Relaxed structures: P63/mmc Pt2B(10-10) on P63mc AlN(10-10)

2 cells of Pt2B(10-10) on 4 of AlN(10-10), with [1-210] along [1-21-3]; the film is strained by +4.7% and −2.4% in the plane and −1.3% along its normal. The learned potential PET-MAD placed the film on the substrate, for up to three pairs of terminations. DFT then relaxed up to 6 Å on each side of the interface, with the rest of the substrate held and the rest of the film rigid, and the same atoms of each slab alone.

The interface (56 Al, 20 B, 56 N and 40 Pt atoms), relaxed in r2SCAN+rVV10:
172
Lattice="3.1016 4.9718 0 -9.3047 4.9718 0 0 0 43.2" pbc="T T F"
N -3.103 3.088 6.674
N -0.002 3.088 6.674
N -6.205 8.06 6.674
N -3.103 8.06 6.674
Al -6.206 4.838 6.87
Al -3.104 4.838 6.87
Al -0.003 4.838 6.87
Al -6.206 9.81 6.87
Al -4.653 2.504 7.441
Al -1.552 2.504 7.441
Al 1.55 2.504 7.441
Al -4.653 7.476 7.441
N -7.756 5.576 7.504
N -4.655 5.576 7.504
N -1.553 5.576 7.504
N 1.548 5.576 7.504
N -4.654 3.065 9.314
N -1.552 3.065 9.314
N 1.55 3.065 9.314
Al -7.755 4.949 9.35
Al -4.654 4.949 9.35
Al -1.552 4.949 9.35
Al 1.55 4.949 9.35
N -4.654 8.037 9.314
N -0.002 0.586 10.2
Al -3.103 2.49 10.196
Al -0.001 2.489 10.196
N -6.205 5.558 10.2
N -3.103 5.558 10.2
N -0.002 5.558 10.2
Al -6.204 7.461 10.196
Al -3.103 7.461 10.196
N -3.102 3.066 11.995
N 0 3.066 11.995
Al -6.203 4.963 11.995
Al -3.102 4.963 11.995
Al 0 4.963 11.995
N -6.203 8.038 11.995
N -3.102 8.038 11.995
Al -6.203 9.935 11.995
Al -1.551 2.477 12.89
N -7.754 5.552 12.89
N -4.652 5.552 12.89
N -1.551 5.552 12.89
N 1.551 5.552 12.89
Al -7.754 7.449 12.89
Al -4.652 7.449 12.89
Al -1.551 7.449 12.89
N -4.652 3.066 14.681
N -1.551 3.066 14.681
N 1.551 3.066 14.681
Al -7.754 4.963 14.681
Al -4.652 4.963 14.681
Al -1.551 4.963 14.681
Al 1.551 4.963 14.681
N -4.652 8.038 14.681
N 0 0.58 15.576
Al -3.102 2.477 15.576
Al 0 2.478 15.576
N -6.203 5.552 15.576
N -3.102 5.552 15.576
N 0 5.552 15.576
Al -6.203 7.449 15.576
Al -3.102 7.449 15.576
N -3.102 3.066 17.367
N 0 3.066 17.367
Al -6.203 4.963 17.367
Al -3.102 4.963 17.367
Al 0 4.963 17.367
N -6.203 8.038 17.367
N -3.102 8.038 17.367
Al -6.203 9.935 17.367
Al -1.551 2.477 18.262
N -7.754 5.552 18.262
N -4.652 5.552 18.262
N -1.551 5.552 18.262
N 1.551 5.552 18.262
Al -7.754 7.449 18.262
Al -4.652 7.449 18.262
Al -1.551 7.449 18.262
N 1.55 3.069 20.044
Al -1.564 4.967 20.047
Al 1.555 4.964 20.048
N -4.655 3.072 20.065
N -1.566 3.07 20.057
Al -7.743 4.96 20.06
Al -4.652 4.972 20.066
N -4.644 8.033 20.055
N 0.006 0.576 20.936
Al -0.001 2.457 20.911
N -0.013 5.572 20.911
Al -6.202 7.448 20.942
Al -3.114 2.493 20.97
N -3.095 5.55 20.983
N -6.197 5.554 20.963
Al -3.102 7.457 20.969
N -0.031 3.065 22.679
Al -0.002 4.93 22.652
N -6.2 8.074 22.709
N -3.121 3.077 22.82
Al -9.281 4.971 22.754
Al -6.174 5.007 22.798
Al -3.131 4.967 22.792
N -3.096 8.079 22.76
N 1.511 5.512 23.494
Al -1.537 2.399 23.593
Al 1.544 2.555 23.633
N -4.628 5.636 23.622
N -1.524 5.582 23.595
N -7.738 5.66 23.554
Al -4.702 2.529 23.728
Al -4.661 7.482 23.653
B -1.198 5.297 24.959
Pt 1.035 4.584 25.47
Pt -7.544 5.487 25.683
Pt -0.527 2.19 25.835
Pt -5.825 8.062 25.814
B -4.069 3.705 25.874
Pt -4.438 5.714 25.954
Pt -2.947 8.128 26.046
B 1.485 2.613 26.242
B -0.168 0.138 26.391
Pt -2.134 4.216 26.422
Pt -0.55 6.711 26.378
B -4.98 2.667 27.948
B -3.49 5.256 27.86
Pt 0.175 3.632 28.046
Pt -1.413 1.046 28.106
Pt -6.894 6.886 28.09
Pt -5.267 9.44 28.173
Pt -5.338 4.727 28.757
Pt -3.796 7.211 28.774
B 0.469 1.596 28.884
Pt -3.105 3.144 28.929
B 2.047 4.023 28.876
Pt -1.562 5.637 28.881
Pt -0.78 2.297 30.53
Pt 0.771 4.783 30.53
Pt -7.707 5.773 30.534
Pt -6.157 8.259 30.534
B -4.241 4.043 30.554
B -2.69 6.529 30.554
B -0.365 0.311 31.348
B 1.186 2.797 31.348
Pt -3.828 2.046 31.374
Pt -6.205 3.545 31.368
Pt -2.277 4.532 31.374
Pt -4.654 6.031 31.368
Pt -1.54 1.017 33.052
B -4.996 2.812 33.133
Pt 0.01 3.503 33.052
B -3.445 5.298 33.133
Pt -6.991 6.995 33.055
Pt -5.441 9.481 33.055
Pt -3.014 3.268 33.78
Pt -5.42 4.835 33.781
Pt -1.464 5.754 33.78
Pt -3.87 7.32 33.781
B 0.391 1.518 33.931
B 1.942 4.004 33.931
Pt -0.787 2.236 35.694
Pt 0.764 4.722 35.694
Pt -7.736 5.702 35.692
Pt -6.185 8.188 35.692
B -0.379 0.238 36.108
B 1.172 2.724 36.108
Pt -3.787 2.037 36.199
Pt -6.137 3.563 36.196
Pt -2.236 4.523 36.199
Pt -4.586 6.049 36.196
B -4.191 4.041 36.516
B -2.641 6.527 36.516

The strained slab of P63/mmc Pt2B(10-10) alone (20 B and 40 Pt atoms), relaxed in r2SCAN+rVV10:
60
Lattice="3.1016 4.9718 0 -9.3047 4.9718 0 0 0 25.6" pbc="T T F"
B -0.286 0.328 7.322
B 1.264 2.814 7.321
Pt -0.677 2.371 7.614
B -4.218 3.983 7.632
Pt 0.873 4.857 7.614
Pt -7.644 5.746 7.631
B -2.667 6.468 7.632
Pt -6.094 8.232 7.63
Pt -6.153 3.501 8.066
Pt -2.302 4.476 8.117
Pt -4.603 5.987 8.065
Pt -0.751 6.962 8.116
B -5.063 2.807 9.856
B -3.513 5.293 9.856
Pt -1.57 1.179 9.972
Pt -0.019 3.665 9.972
Pt -6.952 7.014 9.997
Pt -5.401 9.5 9.996
B 0.382 1.618 10.654
Pt -3.151 3.308 10.739
B 1.933 4.103 10.654
Pt -5.444 4.805 10.711
Pt -1.6 5.794 10.739
Pt -3.893 7.291 10.711
Pt -0.829 2.346 12.379
B -4.29 4.092 12.403
Pt 0.722 4.832 12.379
Pt -7.756 5.822 12.384
B -2.739 6.578 12.403
Pt -6.206 8.308 12.384
B -0.414 0.36 13.198
Pt -3.877 2.095 13.223
B 1.137 2.846 13.198
Pt -6.254 3.594 13.218
Pt -2.326 4.581 13.223
Pt -4.703 6.08 13.218
Pt -1.589 1.066 14.902
Pt -0.039 3.552 14.902
Pt -7.04 7.044 14.904
Pt -5.49 9.53 14.904
B -5.045 2.861 14.983
B -3.494 5.347 14.983
Pt -3.063 3.317 15.63
Pt -5.469 4.884 15.631
Pt -1.512 5.803 15.63
Pt -3.919 7.37 15.631
B 0.342 1.568 15.78
B 1.893 4.053 15.78
Pt -0.836 2.285 17.543
Pt 0.715 4.771 17.543
Pt -7.785 5.751 17.542
Pt -6.234 8.237 17.542
B -0.428 0.287 17.957
Pt -3.835 2.087 18.049
B 1.123 2.773 17.957
Pt -6.186 3.612 18.046
Pt -2.285 4.572 18.049
Pt -4.635 6.098 18.046
B -4.24 4.09 18.365
B -2.69 6.576 18.365
